Relaxed point defects in AgInTeSe (I212121)

Each is one defect in a periodic cell, named by the atoms that it adds and removes. Nearby atoms may have rearranged, and its site needn't be the most stable one. Unless it was free, the lattice is the bulk crystal's, which may come from another functional.

One interstitial In atom (Ag12In13Se12Te12, charge +2, atomic moments summing to 0.7 μB), relaxed in r2SCAN+rVV10:
49
Lattice="-3.1193 -9.5545 -6.1212 3.1193 -9.5545 6.1212 -12.4774 0 0" pbc="T T T"
Ag -9.254 -7.874 -4.859
Ag -3.101 -7.949 -4.824
In -12.497 -11.146 -4.662
In -6.17 -11.124 -4.696
Te -10.774 -9.533 -3.218
Te -1.689 -12.772 -3.146
Te -4.592 -9.519 -3.08
Te -7.81 -12.66 -2.994
Te -1.691 -6.386 -3.048
Te -7.913 -6.347 -3.007
In -12.423 -7.995 -1.62
In -6.283 -7.996 -1.491
In -12.605 -14.258 -1.409
Ag -3.135 -11.159 -1.446
Ag -9.496 -11.1 -1.381
In -6.104 -14.156 -1.282
Ag -9.501 -4.802 -1.345
Ag -3.134 -4.812 -1.266
Se -1.335 -9.697 -0.164
Se -7.883 -3.106 -0.083
Se -1.609 -15.864 0.007
Se -7.788 -15.804 -0.023
Se -10.892 -12.867 -0.036
Se -7.82 -9.538 -0.04
Se -4.605 -6.597 0.039
Se -10.984 -6.511 -0.027
Se -1.537 -3.119 -0.01
Se -10.934 -0.091 -0.024
Se -4.656 -0.094 -0.005
Se -4.542 -12.725 0.14
In -2.877 -8.255 1.254
Ag -0.042 -4.851 1.314
Ag 0.142 -11.233 1.418
Ag -6.277 -11.121 1.365
In -9.453 -8.087 1.368
In -9.396 -14.358 1.509
Ag -6.474 -4.543 1.51
In -3.069 -14.376 1.579
In -4.858 -6.359 2.947
Te -7.746 -12.729 3.037
Te -4.658 -9.611 3.006
Te -7.948 -6.394 3.039
Te -1.607 -6.362 3.018
Te -1.418 -12.764 3.106
Te 1.414 -9.504 3.112
In -9.392 -11.14 4.609
In -3.062 -11.2 4.692
Ag -6.324 -8.039 4.702
Ag -0.12 -7.873 4.765

Se in place of one Ag atom (Ag11In12Se13Te12, charge +1), loosely relaxed in r2SCAN+rVV10:
48
Lattice="-3.1193 -9.5545 -6.1212 3.1193 -9.5545 6.1212 -12.4774 0 0" pbc="T T T"
Ag -9.237 -7.916 -4.823
In -12.413 -11.257 -4.634
In -6.202 -11.187 -4.567
Te -10.832 -9.513 -3.159
Te -4.575 -9.488 -3.127
Te -1.705 -6.263 -3.11
Te -7.898 -12.763 -3.032
Te -1.677 -12.695 -3.034
Te -7.907 -6.421 -2.936
In -6.265 -14.366 -1.459
In -12.42 -14.26 -1.542
In -12.541 -8.106 -1.512
Ag -3.334 -11.162 -1.363
Ag -9.403 -11.09 -1.411
In -6.243 -8.102 -1.431
Ag -9.458 -4.807 -1.3
Ag -3.342 -4.755 -1.238
Se -10.756 -0.194 -0.095
Se -7.812 -15.875 0.021
Se -1.564 -15.692 0.042
Se -10.919 -12.769 -0.014
Se -1.63 -9.555 -0.043
Se -4.679 -6.57 0.041
Se -11.031 -6.53 -0.046
Se -7.769 -3.194 -0.018
Se -1.595 -3.184 0.004
Se -4.635 -0.129 0.045
Se -4.711 -12.884 0.056
Se -7.844 -9.541 0.056
Se -11.993 -16.975 0.861
Ag 0.032 -11.07 1.334
Ag -6.163 -4.815 1.335
Ag 0.051 -4.767 1.347
In -9.297 -14.241 1.406
Ag -6.204 -11.144 1.374
In -9.43 -7.996 1.458
In -3.041 -7.991 1.523
In -3.222 -14.297 1.668
Te -7.761 -6.368 2.984
Te -7.72 -12.715 3.101
Te -1.462 -12.681 3.055
Te -4.714 -9.571 3.072
Te 1.43 -9.524 3.139
Te -1.433 -6.354 3.105
In -9.425 -11.169 4.686
In -3.109 -11.147 4.705
Ag -6.215 -7.902 4.669
Ag -0.004 -7.9 4.896

Te in place of one Ag atom (Ag11In12Se12Te13, charge +3), loosely relaxed in r2SCAN+rVV10:
48
Lattice="-3.1193 -9.5545 -6.1212 3.1193 -9.5545 6.1212 -12.4774 0 0" pbc="T T T"
Te -3.036 -8.013 -5.044
Ag -9.295 -7.929 -4.852
In -6.255 -11.25 -4.828
In -12.266 -11.376 -4.503
Te -4.565 -9.558 -3.152
Te -1.673 -12.768 -3.052
Te -10.82 -9.481 -3.121
Te -7.915 -6.353 -3.08
Te -1.706 -6.354 -3.081
Te -7.835 -12.597 -2.993
In -12.456 -14.29 -1.481
In -6.255 -14.335 -1.493
In -12.487 -8.082 -1.419
In -6.252 -7.827 -1.44
Ag -3.098 -11.148 -1.324
Ag -9.439 -11.039 -1.327
Ag -9.366 -4.792 -1.308
Ag -3.287 -4.745 -1.325
Se -1.525 -3.23 -0.059
Se -7.817 -15.886 -0.048
Se -10.936 -12.763 -0.003
Se -4.764 -12.718 -0.034
Se -1.613 -9.5 0.045
Se -7.768 -9.438 -0.04
Se -10.939 -6.488 -0.039
Se -7.696 -3.234 0.003
Se -10.751 -0.403 -0.005
Se -4.656 -0.072 -0.031
Se -1.709 -15.647 0.058
Se -4.637 -6.476 0.064
In -9.331 -14.302 1.337
Ag 0.057 -4.833 1.34
Ag -6.323 -11.118 1.376
Ag 0.074 -11.042 1.371
In -9.313 -7.92 1.456
Ag -6.076 -4.746 1.456
In -3.275 -14.116 1.584
In -3.132 -8.001 1.586
Te -7.722 -12.825 3.047
Te -1.458 -12.643 3.043
Te -4.839 -9.574 3.122
Te 1.507 -9.458 3.108
Te -1.469 -6.355 3.073
Te -7.68 -6.343 3.1
In -9.424 -11.238 4.54
In -3.139 -11.137 4.668
Ag -6.36 -8.011 4.844
Ag 0.005 -7.884 4.827

Te in place of one Ag atom (Ag11In12Se12Te13, charge +1), loosely relaxed in r2SCAN+rVV10:
48
Lattice="-3.1193 -9.5545 -6.1212 3.1193 -9.5545 6.1212 -12.4774 0 0" pbc="T T T"
Ag -9.215 -7.902 -4.791
In -12.365 -11.272 -4.624
In -6.209 -11.179 -4.548
Te -10.814 -9.512 -3.144
Te -4.616 -9.465 -3.088
Te -1.704 -6.314 -3.053
Te -7.898 -12.75 -3.004
Te -1.688 -12.64 -3.044
Te -7.908 -6.381 -2.922
In -12.474 -14.241 -1.539
In -12.514 -8.114 -1.479
In -6.255 -14.352 -1.448
Ag -9.429 -11.103 -1.374
In -6.299 -8.092 -1.403
Ag -3.34 -11.135 -1.348
Ag -9.495 -4.802 -1.28
Ag -3.354 -4.751 -1.214
Se -7.783 -15.87 0.041
Se -1.667 -15.663 -0.023
Se -10.941 -12.794 0.004
Se -1.605 -9.572 -0.024
Se -4.681 -6.587 0.036
Se -11.029 -6.535 -0.007
Se -7.754 -3.217 -0.029
Se -1.604 -3.191 0.034
Se -4.723 -12.851 0.061
Se -7.872 -9.547 0.086
Se -4.663 -0.146 0.067
Te -11.929 -17.15 0.723
Ag -6.087 -4.771 1.295
In -9.339 -14.29 1.417
Ag -6.224 -11.144 1.398
Ag 0.069 -11.058 1.367
Ag 0.071 -4.751 1.37
In -9.428 -7.993 1.495
In -3.036 -7.999 1.508
In -3.219 -14.271 1.654
Te -7.78 -6.272 2.924
Te -7.741 -12.754 3.076
Te -1.448 -12.682 3.06
Te -4.706 -9.563 3.063
Te -1.454 -6.34 3.083
Te 1.442 -9.514 3.191
Ag -6.153 -7.745 4.558
In -9.43 -11.226 4.681
In -3.116 -11.155 4.695
Ag -0.098 -7.922 4.885
Se -7.452 -9.869 5.827

Te in place of one Ag atom (Ag11In12Se12Te13, charge +2, atomic moments summing to 0.6 μB), loosely relaxed in r2SCAN+rVV10:
48
Lattice="-3.1193 -9.5545 -6.1212 3.1193 -9.5545 6.1212 -12.4774 0 0" pbc="T T T"
Ag -9.238 -7.907 -4.805
In -6.214 -11.194 -4.661
In -12.298 -11.342 -4.548
Te -1.691 -12.7 -3.052
Te -10.812 -9.497 -3.127
Te -4.546 -9.533 -3.132
Te -1.688 -6.304 -3.075
Te -7.879 -12.688 -3.012
Te -7.904 -6.363 -2.98
In -6.273 -14.353 -1.474
In -12.472 -14.251 -1.529
In -6.246 -8.02 -1.485
In -12.511 -8.109 -1.449
Ag -9.441 -11.095 -1.349
Ag -3.215 -11.142 -1.314
Ag -9.462 -4.802 -1.291
Ag -3.355 -4.749 -1.29
Se -10.702 -0.41 -0.107
Se -7.805 -15.891 0.007
Se -1.69 -15.65 -0.002
Se -10.94 -12.796 0.011
Se -4.756 -12.799 0.015
Se -7.812 -9.506 0
Se -1.611 -9.54 0.029
Se -4.66 -6.567 0.012
Se -10.996 -6.523 -0.017
Se -7.729 -3.244 -0.014
Se -1.595 -3.223 -0.024
Se -4.665 -0.116 0.033
Te 0.406 -17.255 0.812
Ag -6.048 -4.785 1.34
Ag 0.054 -4.782 1.34
In -9.294 -14.271 1.393
Ag -6.212 -11.08 1.384
Ag 0.089 -11.048 1.374
In -9.346 -7.962 1.455
In -3.256 -14.198 1.624
In -3.087 -7.989 1.555
Te -1.475 -12.64 3.044
Te -7.713 -6.303 3.009
Te -7.698 -12.745 3.054
Te -4.791 -9.507 3.145
Te 1.49 -9.469 3.145
Te -1.46 -6.336 3.08
In -9.455 -11.256 4.599
In -3.147 -11.136 4.694
Ag -6.374 -7.895 4.815
Ag -0.071 -7.92 4.853

Te in place of one In atom (Ag12In11Se12Te13, charge +1), loosely relaxed in r2SCAN+rVV10:
48
Lattice="-3.1193 -9.5545 -6.1212 3.1193 -9.5545 6.1212 -12.4774 0 0" pbc="T T T"
Ag -9.294 -7.979 -4.797
Ag -3.093 -7.916 -4.777
In -6.156 -11.15 -4.617
In -12.519 -11.147 -4.634
Te -7.85 -12.71 -3.059
Te -10.816 -9.577 -3.113
Te -7.94 -6.332 -3.069
Te -1.683 -12.742 -3.042
Te -4.573 -9.493 -3.019
Te -1.637 -6.374 -2.994
In -12.52 -14.362 -1.472
In -6.288 -14.345 -1.462
In -12.431 -8.018 -1.496
In -6.302 -7.915 -1.499
Ag -9.351 -11.106 -1.357
Ag -3.077 -11.064 -1.305
Ag -9.464 -4.78 -1.345
Ag -3.182 -4.773 -1.324
Se -10.809 -12.937 -0.086
Se -4.67 -12.825 -0.057
Se -7.892 -3.034 -0.094
Se -7.781 -15.897 0.014
Se -1.599 -15.85 0.017
Se -1.261 -9.713 0.044
Se -7.773 -9.482 0.003
Se -10.927 -6.491 0.01
Se -4.932 -6.235 0.029
Se -1.544 -3.123 -0.009
Se -10.936 -0.076 0.008
Se -4.634 -0.111 0.028
Te -3.155 -8.01 1.217
Ag -6.152 -11.117 1.344
Ag 0.018 -4.791 1.342
Ag 0.308 -11.347 1.423
Ag -6.424 -4.559 1.417
In -9.326 -14.381 1.507
In -3.155 -14.317 1.477
In -9.346 -7.988 1.466
Te -7.707 -12.7 3.02
Te -1.479 -12.73 3.033
Te -7.745 -6.352 3.04
Te -1.501 -6.412 3.02
Te -4.772 -9.494 3.112
Te 1.486 -9.528 3.097
In -9.356 -11.149 4.644
In -3.063 -11.147 4.667
Ag -6.332 -7.911 4.821
Ag -0.04 -7.939 4.801

Ag in place of one Se atom (Ag13In12Se11Te12, charge +1), relaxed in r2SCAN+rVV10:
48
Lattice="-3.1193 -9.5545 -6.1212 3.1193 -9.5545 6.1212 -12.4774 0 0" pbc="T T T"
Ag -3.137 -7.991 -4.806
In -12.517 -11.222 -4.662
Ag -9.398 -8.064 -4.69
In -6.273 -11.153 -4.624
Te -1.651 -6.354 -3.161
Te -1.591 -12.862 -3.053
Te -4.599 -9.574 -3.07
Te -7.875 -6.421 -3.063
Te -7.902 -12.793 -3.017
Te -10.914 -9.651 -2.978
Ag -3.159 -11.271 -1.458
Ag -8.986 -10.827 -1.48
In -12.487 -7.878 -1.511
In -6.187 -7.948 -1.464
In -6.238 -14.407 -1.44
Ag -3.057 -4.798 -1.363
In -12.366 -14.262 -1.297
Ag -9.295 -4.793 -1.332
Se -1.693 -9.403 -0.17
Se -1.554 -15.889 -0.056
Se -4.673 -12.871 -0.002
Ag -10.909 -12.325 -0.022
Se -10.918 -6.425 -0.004
Se -4.675 -6.388 -0.003
Se -7.773 -3.102 -0.024
Se -1.578 -3.098 0.012
Se -10.913 -0.117 -0.002
Se -4.68 -0.078 -0.002
Se -7.799 -15.882 0.055
Se -7.661 -9.403 0.169
In -9.469 -14.254 1.291
Ag -0.061 -4.787 1.322
In -3.115 -14.411 1.44
Ag -6.188 -11.272 1.449
Ag -6.295 -4.799 1.356
Ag -0.348 -10.836 1.459
In -9.346 -7.872 1.507
In -3.164 -7.944 1.462
Te -7.761 -12.862 3.045
Te -1.446 -12.791 3.008
Te -10.923 -9.644 2.977
Te -4.754 -9.571 3.065
Te -1.48 -6.413 3.057
Te -7.698 -6.354 3.157
In -3.079 -11.154 4.614
In -9.31 -11.216 4.652
Ag 0.035 -8.058 4.689
Ag -6.21 -7.988 4.804

Ag in place of one Se atom (Ag13In12Se11Te12, charge -1), relaxed in r2SCAN+rVV10:
48
Lattice="-3.1193 -9.5545 -6.1212 3.1193 -9.5545 6.1212 -12.4774 0 0" pbc="T T T"
Ag -3.159 -7.774 -4.762
In -12.59 -11.16 -4.66
In -6.227 -11.151 -4.668
Ag -9.452 -8.207 -4.603
Te -1.794 -12.882 -3.338
Te -13.876 -6.23 -3.313
Te -7.783 -12.853 -3.064
Te -4.569 -9.532 -3.112
Te -7.936 -6.479 -3.007
Te -10.882 -9.83 -2.834
In -12.486 -7.902 -1.587
In -6.151 -14.48 -1.452
Ag -3.145 -11.319 -1.529
In -6.158 -7.951 -1.459
Ag -3.008 -4.935 -1.508
Ag -8.81 -11.013 -1.347
In -12.685 -13.852 -1.149
Ag -9.125 -4.873 -1.096
Se -1.76 -9.373 -0.218
Se -1.693 -15.89 -0.121
Se -1.652 -3.053 -0.148
Se -10.917 -19.081 -0.006
Se -4.676 -12.86 0.001
Ag -10.902 -12.23 -0.001
Se -10.917 -6.516 -0.006
Se -4.678 -6.35 -0.001
Se -4.675 -0.073 -0.005
Se -7.655 -15.9 0.113
Se -7.699 -3.052 0.141
Se -7.599 -9.375 0.212
In -9.14 -13.867 1.149
Ag -0.219 -4.867 1.091
Ag -0.536 -11.028 1.315
In -3.199 -14.483 1.453
Ag -6.208 -11.318 1.525
In -3.189 -7.943 1.459
Ag -6.349 -4.935 1.506
In -9.349 -7.897 1.58
Te -10.954 -9.831 2.819
Te -1.411 -6.47 3.004
Te -1.566 -12.849 3.056
Te -4.784 -9.527 3.105
Te -7.554 -12.886 3.337
Te -7.963 -6.225 3.308
In -9.246 -11.159 4.647
Ag 0.105 -8.202 4.598
In -3.129 -11.149 4.659
Ag -6.201 -7.77 4.753

Ag in place of one Se atom (Ag13In12Se11Te12, charge -3), loosely relaxed in r2SCAN+rVV10:
48
Lattice="-3.1193 -9.5545 -6.1212 3.1193 -9.5545 6.1212 -12.4774 0 0" pbc="T T T"
Se -14.06 -9.51 -5.995
In -6.131 -11.152 -4.787
Ag -9.599 -8.009 -4.709
In -12.541 -11.166 -4.627
Ag -3.03 -7.387 -4.593
Te -4.519 -9.427 -3.254
Te -1.672 -12.881 -3.205
Te -7.746 -12.749 -3.174
Te -13.487 -6.223 -3.182
Te -7.966 -6.44 -3.037
Te -10.792 -9.811 -2.942
Ag -3.224 -11.248 -1.623
Ag -2.962 -5.072 -1.624
In -6.248 -14.476 -1.543
In -6.207 -8.014 -1.532
In -12.629 -8.22 -1.418
Ag -9.292 -11.43 -1.229
Ag -9.476 -4.908 -1.207
In -12.323 -13.692 -1.051
Se -1.573 -3.118 -0.234
Se -1.656 -15.837 -0.148
Se -4.721 -12.863 -0.094
Se -4.628 -6.477 -0.057
Se -7.723 -9.514 -0.038
Se -10.941 -6.707 0.035
Se -7.85 -3.167 0.04
Se -4.74 -0.048 0.018
Se -7.827 -15.659 0.108
Se -1.77 -9.759 0.078
In -9.367 -13.293 0.715
Ag 0.004 -4.795 1.076
In -3.251 -14.474 1.362
Ag -6.198 -11.188 1.401
Ag -6.235 -4.876 1.385
In -3.169 -8.041 1.482
In -9.167 -7.886 1.545
Ag -0.166 -11.108 1.615
Ag 0.597 -13.771 1.691
Te -1.42 -6.425 2.929
Te -10.833 -9.639 3.033
Te -7.633 -12.829 3.103
Te -1.726 -12.887 3.164
Te -4.865 -9.477 3.163
Te -7.842 -6.118 3.253
In -9.13 -11.158 4.67
Ag -0.002 -8.08 4.671
In -3.252 -11.107 4.754
Ag -6.297 -7.749 4.87

Ag in place of one Se atom (Ag13In12Se11Te12, charge -2, atomic moments summing to 0.6 μB), relaxed in r2SCAN+rVV10:
48
Lattice="-3.1193 -9.5545 -6.1212 3.1193 -9.5545 6.1212 -12.4774 0 0" pbc="T T T"
Se -14.064 -9.535 -5.986
In -6.16 -11.153 -4.763
Ag -9.571 -7.994 -4.699
In -12.525 -11.152 -4.606
Ag -3.116 -7.46 -4.592
Te -13.531 -6.279 -3.278
Te -7.756 -12.759 -3.151
Te -4.544 -9.473 -3.199
Te -1.628 -12.866 -3.13
Te -7.957 -6.431 -3.024
Te -10.803 -9.748 -2.904
Ag -2.936 -5.03 -1.694
Ag -3.198 -11.241 -1.567
In -6.218 -14.467 -1.525
In -6.188 -7.974 -1.51
In -12.54 -8.082 -1.397
Ag -9.135 -11.267 -1.254
Ag -9.398 -4.847 -1.237
In -12.455 -14.017 -1.06
Se -1.589 -3.119 -0.199
Se -1.761 -15.969 -0.137
Se -4.717 -12.846 -0.069
Se -4.608 -6.41 -0.082
Se -1.721 -9.615 -0.003
Se -7.696 -9.43 0.049
Se -4.777 -0.08 0.045
Se -7.821 -15.667 0.087
Se -10.93 -6.566 0.062
Se -7.83 -3.148 0.064
In -9.272 -13.268 0.605
Ag -0.05 -4.738 1.195
In -3.253 -14.469 1.372
Ag -6.256 -11.246 1.434
Ag -6.235 -4.869 1.391
Ag -0.22 -11.078 1.531
In -3.188 -7.995 1.463
Ag 0.641 -13.797 1.572
In -9.251 -7.884 1.571
Te -1.434 -6.43 2.95
Te -10.871 -9.675 3.014
Te -7.715 -12.861 3.112
Te -1.674 -12.863 3.101
Te -4.845 -9.521 3.113
Te -7.786 -6.222 3.258
Ag -0.091 -8.181 4.632
In -9.158 -11.161 4.688
In -3.235 -11.13 4.724
Ag -6.222 -7.849 4.89

Ag in place of one Te atom (Ag13In12Se12Te11, charge +1), relaxed in r2SCAN+rVV10:
48
Lattice="-3.1193 -9.5545 -6.1212 3.1193 -9.5545 6.1212 -12.4774 0 0" pbc="T T T"
Se -13.962 -9.656 -6.054
Ag -9.196 -7.816 -4.934
Ag -3.045 -7.92 -4.806
In -6.202 -11.162 -4.656
In -12.264 -10.963 -4.477
Te -14.005 -12.703 -3.118
Te -7.95 -12.726 -3.128
Ag -10.332 -9.6 -3.071
Te -4.581 -9.539 -3.097
Te -13.994 -6.463 -3.028
Te -7.967 -6.365 -2.982
In -12.262 -8.208 -1.669
In -12.497 -14.366 -1.464
In -6.297 -14.339 -1.507
In -6.244 -7.995 -1.497
Ag -3.161 -11.237 -1.421
Ag -3.121 -4.852 -1.426
Ag -9.44 -4.735 -1.228
Ag -9.232 -11.355 -1.139
Se -1.509 -9.536 -0.147
Se -7.847 -15.886 -0.039
Se -1.601 -15.894 -0.017
Se -4.722 -12.85 -0.025
Se -7.884 -9.456 -0.031
Se -10.974 -6.537 -0.048
Se -4.666 -6.491 -0.036
Se -7.811 -3.06 0.036
Se -1.587 -3.137 -0.049
Se -4.763 -0.147 0.027
Se -10.981 -12.847 0.07
Ag -6.249 -4.815 1.249
Ag -6.252 -11.108 1.302
Ag 0.072 -4.718 1.289
In -3.176 -14.388 1.439
Ag -0.052 -11.079 1.393
In -3.004 -7.979 1.376
In -9.335 -14.343 1.501
In -9.419 -7.943 1.514
Te -1.498 -12.807 3.022
Te -4.704 -9.529 2.972
Te -7.715 -6.365 3.037
Te -1.47 -6.305 2.999
Te -7.69 -12.715 3.059
Te 1.468 -9.557 3.137
In -3.164 -11.201 4.579
In -9.315 -11.144 4.698
Ag -6.289 -8.032 4.706
Ag -0.148 -7.968 4.776

Ag in place of one Te atom (Ag13In12Se12Te11, charge -1), relaxed in r2SCAN+rVV10:
48
Lattice="-3.1193 -9.5545 -6.1212 3.1193 -9.5545 6.1212 -12.4774 0 0" pbc="T T T"
In -11.972 -10.817 -4.807
Ag -2.983 -7.813 -4.727
In -6.249 -11.188 -4.642
Ag -10.34 -9.316 -3.343
Te -13.829 -12.482 -3.149
Te -4.591 -9.524 -3.119
Te -8.028 -6.552 -3.109
Te -8.096 -12.409 -2.913
Te -13.734 -6.738 -2.863
In -12.55 -14.289 -1.502
In -6.43 -14.215 -1.529
In -6.261 -8.024 -1.456
Ag -3.014 -5.085 -1.481
Ag -3.128 -11.209 -1.433
Ag -9.55 -4.923 -1.379
In -11.921 -8.569 -1.246
Ag -9.964 -10.703 -1.016
Se -7.824 -3.279 -0.181
Se -7.86 -15.886 -0.094
Se -1.577 -15.916 -0.053
Se -4.709 -12.852 -0.043
Se -1.612 -9.562 0.031
Se -4.736 -6.462 0.026
Se -1.659 -3.205 -0.035
Se -10.911 -12.938 0.063
Se -7.809 -9.498 0.065
Se -11.014 -0.18 0.062
Se -10.987 -6.472 0.174
Ag -5.946 -17.407 0.81
In -3.22 -14.467 1.403
Ag -0.008 -11.202 1.378
Ag -6.168 -11.147 1.406
In -3.081 -7.957 1.446
Ag -6.168 -4.605 1.398
Ag 0.155 -4.528 1.421
In -9.284 -7.878 1.542
In -9.38 -14.486 1.576
Te -1.45 -12.985 2.986
Te -7.769 -12.741 3.046
Te 1.483 -9.54 3.03
Te -1.569 -6.165 2.983
Te -4.69 -9.544 3.109
Te -7.652 -6.294 3.106
In -3.116 -11.368 4.519
Ag -0.126 -7.881 4.617
In -9.436 -11.178 4.678
Ag -6.421 -8.107 4.782
Se -1.496 -9.804 5.917

Ag in place of one In atom (Ag13In11Se12Te12, charge -2), relaxed in r2SCAN+rVV10:
48
Lattice="-3.1193 -9.5545 -6.1212 3.1193 -9.5545 6.1212 -12.4774 0 0" pbc="T T T"
Ag -9.276 -7.951 -4.863
Ag -3.095 -7.94 -4.713
In -6.249 -11.166 -4.645
In -12.456 -11.149 -4.645
Te -1.629 -12.733 -3.065
Te -10.799 -9.515 -3.125
Te -7.884 -6.346 -3.099
Te -7.866 -12.746 -3.024
Te -4.647 -9.541 -3.047
Te -1.62 -6.355 -2.991
In -6.146 -14.366 -1.506
In -12.486 -14.342 -1.473
Ag -9.389 -11.116 -1.361
In -12.505 -8.071 -1.438
In -6.228 -7.867 -1.433
Ag -9.404 -4.78 -1.358
Ag -3.105 -11.104 -1.343
Ag -3.258 -4.777 -1.336
Se -7.788 -15.844 -0.026
Se -1.548 -15.844 0.027
Se -10.874 -12.871 -0.01
Se -4.682 -12.785 0.011
Se -7.799 -9.462 -0.01
Se -1.519 -9.533 0.01
Se -10.929 -6.488 -0.011
Se -4.695 -6.46 0.034
Se -7.817 -3.144 0.018
Se -1.574 -3.136 -0.009
Se -10.954 -0.103 0.04
Se -4.668 -0.148 -0.049
Ag 0.082 -11.134 1.287
Ag -6.189 -4.776 1.324
Ag -6.175 -11.071 1.401
Ag -3.09 -7.985 1.433
Ag -0.007 -4.792 1.391
In -9.333 -14.386 1.49
In -3.107 -14.288 1.467
In -9.354 -7.964 1.475
Te -7.728 -12.715 3.038
Te -1.481 -12.679 3.034
Te -1.509 -6.401 3.023
Te -4.729 -9.475 3.069
Te 1.474 -9.534 3.09
Te -7.715 -6.365 3.066
In -3.23 -11.136 4.599
In -9.377 -11.159 4.658
Ag -6.254 -7.994 4.787
Ag -0.064 -7.898 4.777

Ag in place of one In atom (Ag13In11Se12Te12, charge -1, atomic moments summing to 0.7 μB), relaxed in r2SCAN+rVV10:
48
Lattice="-3.1193 -9.5545 -6.1212 3.1193 -9.5545 6.1212 -12.4774 0 0" pbc="T T T"
Ag -9.292 -7.96 -4.84
Ag -3.077 -7.93 -4.71
In -6.235 -11.162 -4.645
In -12.471 -11.149 -4.641
Te -1.649 -12.768 -3.078
Te -10.822 -9.522 -3.108
Te -4.624 -9.537 -3.058
Te -7.893 -6.351 -3.089
Te -7.874 -12.738 -3.041
Te -1.615 -6.331 -2.992
In -12.478 -14.342 -1.467
In -6.172 -14.344 -1.499
In -6.227 -7.883 -1.451
Ag -9.381 -11.114 -1.364
Ag -3.102 -11.126 -1.366
In -12.533 -8.066 -1.436
Ag -9.412 -4.796 -1.342
Ag -3.252 -4.773 -1.333
Se -7.785 -15.849 -0.024
Se -1.545 -15.844 0.029
Se -10.871 -12.86 -0.011
Se -4.683 -12.781 0.007
Se -1.536 -9.561 0.012
Se -7.782 -9.47 -0.006
Se -10.945 -6.496 -0.004
Se -4.708 -6.452 0.027
Se -7.826 -3.124 -0.002
Se -1.561 -3.149 0.002
Se -10.935 -0.084 0.023
Se -4.661 -0.126 -0.032
Ag 0.086 -11.14 1.295
Ag -6.205 -4.764 1.311
Ag -6.153 -11.066 1.422
Ag -3.093 -7.974 1.383
Ag -0.029 -4.841 1.397
In -9.317 -14.365 1.481
In -3.114 -14.297 1.468
In -9.347 -7.972 1.472
Te -1.482 -12.684 3.034
Te -1.552 -6.441 3.042
Te -7.702 -12.702 3.053
Te 1.472 -9.532 3.088
Te -4.696 -9.441 3.067
Te -7.709 -6.358 3.051
In -3.19 -11.133 4.617
In -9.381 -11.149 4.66
Ag -6.261 -7.987 4.78
Ag -0.053 -7.9 4.783

In in place of one Se atom (Ag12In13Se11Te12, charge +1, atomic moments summing to 1.2 μB), relaxed in r2SCAN+rVV10:
48
Lattice="-3.1193 -9.5545 -6.1212 3.1193 -9.5545 6.1212 -12.4774 0 0" pbc="T T T"
In -12.543 -11.219 -4.663
Ag -9.317 -8.055 -4.688
Ag -3.162 -7.978 -4.749
In -6.295 -11.188 -4.58
Te -1.682 -12.872 -3.135
Te -1.624 -6.373 -3.138
Te -7.939 -12.813 -2.955
Te -10.92 -9.61 -3.041
Te -4.619 -9.596 -3.04
Te -7.909 -6.413 -2.987
Ag -9.058 -10.813 -1.47
In -12.521 -7.942 -1.482
In -6.233 -14.433 -1.428
Ag -3.174 -11.315 -1.448
In -6.196 -7.959 -1.442
Ag -3.088 -4.841 -1.377
In -12.551 -14.317 -1.324
Ag -9.303 -4.819 -1.2
Se -1.747 -9.435 -0.133
Se -1.653 -15.965 -0.008
Se -4.698 -12.89 0.025
In -10.936 -12.229 0.019
Se -10.944 -6.5 0.023
Se -4.7 -6.389 0.021
Se -7.757 -3.109 0.029
Se -1.643 -3.11 0.002
Se -10.939 -0.098 0.02
Se -4.701 -0.139 0.023
Se -7.744 -15.964 0.05
Se -7.66 -9.439 0.173
Ag -0.105 -4.81 1.244
In -9.32 -14.313 1.368
Ag -6.312 -4.832 1.413
In -3.163 -14.439 1.476
Ag -6.22 -11.303 1.489
Ag -0.339 -10.811 1.499
In -9.357 -7.935 1.522
In -3.195 -7.946 1.489
Te -1.454 -12.812 2.994
Te -1.484 -6.406 3.037
Te -4.773 -9.587 3.083
Te 1.518 -9.61 3.079
Te -7.707 -12.868 3.176
Te -7.77 -6.371 3.176
In -3.1 -11.186 4.616
In -9.332 -11.219 4.699
Ag -0.083 -8.058 4.736
Ag -6.238 -7.978 4.792

In in place of one Se atom (Ag12In13Se11Te12, charge +3), relaxed in r2SCAN+rVV10:
48
Lattice="-3.1193 -9.5545 -6.1212 3.1193 -9.5545 6.1212 -12.4774 0 0" pbc="T T T"
Ag -3.071 -8.075 -4.769
In -12.427 -11.22 -4.714
Ag -9.339 -8.044 -4.727
In -6.305 -11.151 -4.601
Te -1.699 -12.662 -3.068
Te -4.627 -9.561 -3.065
Te -1.666 -6.363 -3.137
Te -7.918 -12.829 -3.013
Te -10.902 -9.595 -3.008
Te -7.927 -6.401 -3.032
In -12.863 -14.619 -1.717
Ag -8.956 -10.783 -1.569
In -6.172 -14.403 -1.501
In -12.489 -7.889 -1.463
In -6.19 -7.911 -1.485
Ag -3.256 -11.177 -1.35
Ag -3.066 -4.798 -1.327
Ag -9.34 -4.741 -1.329
Se -7.753 -15.978 -0.076
Se -1.688 -9.401 -0.142
Se -7.74 -3.117 -0.063
Se -4.674 -12.895 -0.006
In -10.899 -12.055 0.026
Se -10.916 -6.407 0.001
Se -4.679 -6.385 -0.002
Se -10.914 -0.169 0
Se -4.679 -0.098 -0.005
Se -1.597 -15.988 0.069
Se -7.661 -9.41 0.129
Se -1.612 -3.12 0.056
Ag -6.092 -11.183 1.343
Ag -6.292 -4.796 1.324
Ag -0.018 -4.742 1.33
In -3.175 -14.403 1.483
In -9.33 -7.889 1.45
In -3.16 -7.917 1.47
Ag -0.404 -10.775 1.564
In -8.974 -14.617 1.704
Te -1.431 -12.83 3.002
Te -10.922 -9.593 2.997
Te -1.426 -6.41 3.023
Te -7.664 -12.661 3.062
Te -4.726 -9.558 3.057
Te -7.686 -6.364 3.135
In -3.049 -11.153 4.585
In -9.401 -11.216 4.714
Ag -0.016 -8.049 4.719
Ag -6.279 -8.074 4.77
